Relaxed surfaces of SnGe3 (P-4m2)

Miller indices refer to the conventional cell with roughly a = 4.2 Å, c = 6.0 Å. A slab's termination, or an adsorbate's site, needn't be the most stable one. Unless it was free, the lattice is the bulk crystal's, which may come from another functional.

A (001) slab with H added as an adsorbate (24 Ge, 1 H and 8 Sn atoms), relaxed in RPBE with the first 20 atoms held:
33
Lattice="8.5499 0 0 0 8.5499 0 0 0 24.8051" pbc="T T F"
Sn 0 8.382 5.654
Sn 4.275 8.382 5.654
Sn 0 5.511 6.418
Sn 4.275 5.511 6.418
Ge 2.137 4.249 7.423
Ge 6.412 4.249 7.423
Ge 2.137 8.523 7.455
Ge 6.412 8.523 7.455
Ge 2.137 2.137 8.927
Ge 6.412 2.137 8.927
Ge 2.137 6.412 8.927
Ge 6.412 6.412 8.927
Ge 0 2.137 10.342
Ge 4.275 2.137 10.342
Ge 0 6.412 10.342
Ge 4.275 6.412 10.342
Sn 0 0 11.963
Sn 4.275 0 11.963
Sn 0 4.275 11.963
Sn 4.275 4.275 11.963
Ge 2.136 0.038 13.532
Ge 6.414 0.038 13.533
Ge 2.14 4.316 13.648
Ge 6.412 4.317 13.648
Ge 2.144 2.114 15.041
Ge 6.415 2.116 15.042
Ge 2.275 6.519 15.052
Ge 6.284 6.52 15.053
Ge 0.005 7.31 15.811
Ge 4.28 1.049 15.851
Ge 0.005 1.301 16.172
Ge 4.279 7.13 16.673
H 0.005 1.614 17.707

A (001) slab with H added as an adsorbate (24 Ge, 1 H and 8 Sn atoms), relaxed in RPBE with the first 20 atoms held:
33
Lattice="8.5499 0 0 0 8.5499 0 0 0 24.8051" pbc="T T F"
Ge 0 6.984 5.804
Ge 4.275 6.984 5.804
Ge 0 0.884 6.594
Ge 4.275 0.884 6.594
Ge 2.137 2.143 7.188
Ge 6.412 2.143 7.188
Ge 2.137 6.465 7.23
Ge 6.412 6.465 7.23
Ge 2.137 0 8.721
Ge 6.412 0 8.721
Ge 2.137 4.275 8.721
Ge 6.412 4.275 8.721
Sn 0 0 10.342
Sn 4.275 0 10.342
Sn 0 4.275 10.342
Sn 4.275 4.275 10.342
Ge 0 2.137 11.963
Ge 4.275 2.137 11.963
Ge 0 6.412 11.963
Ge 4.275 6.412 11.963
Ge 2.128 6.431 13.349
Ge 6.421 6.431 13.349
Ge 2.139 2.14 13.445
Ge 6.411 2.14 13.445
Ge 2.334 4.323 14.836
Ge 6.216 4.323 14.836
Ge 2.058 8.5 14.822
Ge 6.493 8.5 14.821
Sn 0 5.34 15.774
Sn 4.275 7.749 16.26
Sn 0 8.17 16.705
Sn 4.275 4.777 16.804
H 4.275 0.121 17.76

A (110) slab with H added as an adsorbate (9 Ge, 1 H and 3 Sn atoms), relaxed in RPBE with the first 6 atoms held:
13
Lattice="6.0457 0 0 0 6.0732 0 0 0 21.8371" pbc="T T F"
Ge 4.695 3.742 5.692
Ge 0.561 2.09 6.578
Sn 5.798 5.72 7.295
Ge 2.892 2.928 7.432
Ge 4.534 1.621 8.913
Ge 1.511 4.452 8.913
Ge 0 2.996 10.411
Sn 3.136 5.997 10.488
Ge 1.517 1.588 11.906
Ge 4.7 4.426 12.022
Ge 2.643 3.471 13.15
Sn 0.704 5.533 13.506
H 3.006 2.953 14.588

A (110) slab with H added as an adsorbate (9 Ge, 1 H and 3 Sn atoms), relaxed in RPBE with the first 6 atoms held:
13
Lattice="6.0457 0 0 0 6.0732 0 0 0 21.8371" pbc="T T F"
Sn 0.597 5.745 5.578
Ge 2.52 3.839 6.582
Ge 4.782 4.579 7.332
Ge 1.505 1.654 7.384
Sn 3.023 0 8.913
Ge 0 3.037 8.913
Ge 1.524 4.46 10.422
Ge 4.558 1.575 10.466
Ge 2.94 2.946 11.914
Sn 0.029 6.025 12.045
Ge 4.98 3.841 13.211
Ge 0.974 2.129 13.395
H 4.575 4.083 14.71

A (102) slab with H added as an adsorbate (18 Ge, 1 H and 6 Sn atoms), relaxed in RPBE with the first 14 atoms held:
25
Lattice="8.5499 0 0 0 10.4873 0 0 0 21.6228" pbc="T T F"
Ge 2.137 4.556 6.828
Ge 6.412 4.556 6.828
Ge 0 8.793 6.859
Ge 4.275 8.793 6.859
Ge 2.137 7.239 7.009
Ge 6.412 7.239 7.009
Sn 0 3.517 8.282
Sn 4.275 3.517 8.282
Ge 0 0.835 8.366
Ge 4.275 0.835 8.366
Ge 2.137 7.941 9.435
Ge 6.412 7.941 9.435
Ge 2.137 0.016 9.519
Ge 6.412 0.016 9.519
Ge 0 4.32 11.014
Ge 4.275 4.32 11.014
Sn 4.277 7.191 10.967
Sn 8.548 7.191 10.967
Ge 2.137 0.714 11.912
Ge 6.412 0.74 11.922
Ge 2.137 3.268 12.032
Ge 6.412 3.287 11.954
Sn 4.281 9.668 12.908
Sn 8.543 9.668 12.908
H 2.137 3.641 13.56

A (102) slab with H added as an adsorbate (18 Ge, 1 H and 6 Sn atoms), relaxed in RPBE with the first 14 atoms held:
25
Lattice="8.5499 0 0 0 10.4873 0 0 0 21.6228" pbc="T T F"
Sn 0 9.728 6.681
Sn 4.275 9.728 6.681
Ge 2.137 3.524 7.006
Ge 6.412 3.524 7.006
Ge 2.137 0.916 7.229
Ge 6.412 0.916 7.229
Ge 0 4.321 8.282
Ge 4.275 4.321 8.282
Sn 0 7.002 8.366
Sn 4.275 7.002 8.366
Ge 2.137 0.016 9.603
Ge 6.412 0.016 9.603
Ge 2.137 7.941 9.687
Ge 6.412 7.941 9.687
Ge 4.277 0.65 10.897
Ge 8.548 0.65 10.897
Sn 4.398 3.627 11.05
Sn 8.427 3.627 11.05
Ge 2.137 4.75 12.135
Ge 2.137 7.345 12.111
Ge 6.412 7.262 12.108
Ge 4.306 8.806 12.354
Ge 8.519 8.806 12.354
Ge 6.412 4.669 12.608
H 2.137 4.405 13.671

A (102) slab (18 Ge and 6 Sn atoms), relaxed in RPBE with the first 14 atoms held:
24
Lattice="8.5499 0 0 0 10.4873 0 0 0 21.6228" pbc="T T F"
Ge 2.137 4.556 6.828
Ge 6.412 4.556 6.828
Ge 0 8.793 6.859
Ge 4.275 8.793 6.859
Ge 2.137 7.239 7.009
Ge 6.412 7.239 7.009
Sn 0 3.517 8.282
Sn 4.275 3.517 8.282
Ge 0 0.835 8.366
Ge 4.275 0.835 8.366
Ge 2.137 7.941 9.435
Ge 6.412 7.941 9.435
Ge 2.137 0.016 9.519
Ge 6.412 0.016 9.519
Sn 4.28 7.124 10.917
Sn 8.545 7.124 10.917
Ge 0.12 4.261 11.044
Ge 4.155 4.261 11.044
Ge 6.412 3.265 11.714
Ge 6.412 0.732 11.932
Ge 2.137 0.868 11.881
Ge 2.137 3.39 12.489
Sn 0.068 9.68 12.713
Sn 4.207 9.68 12.713
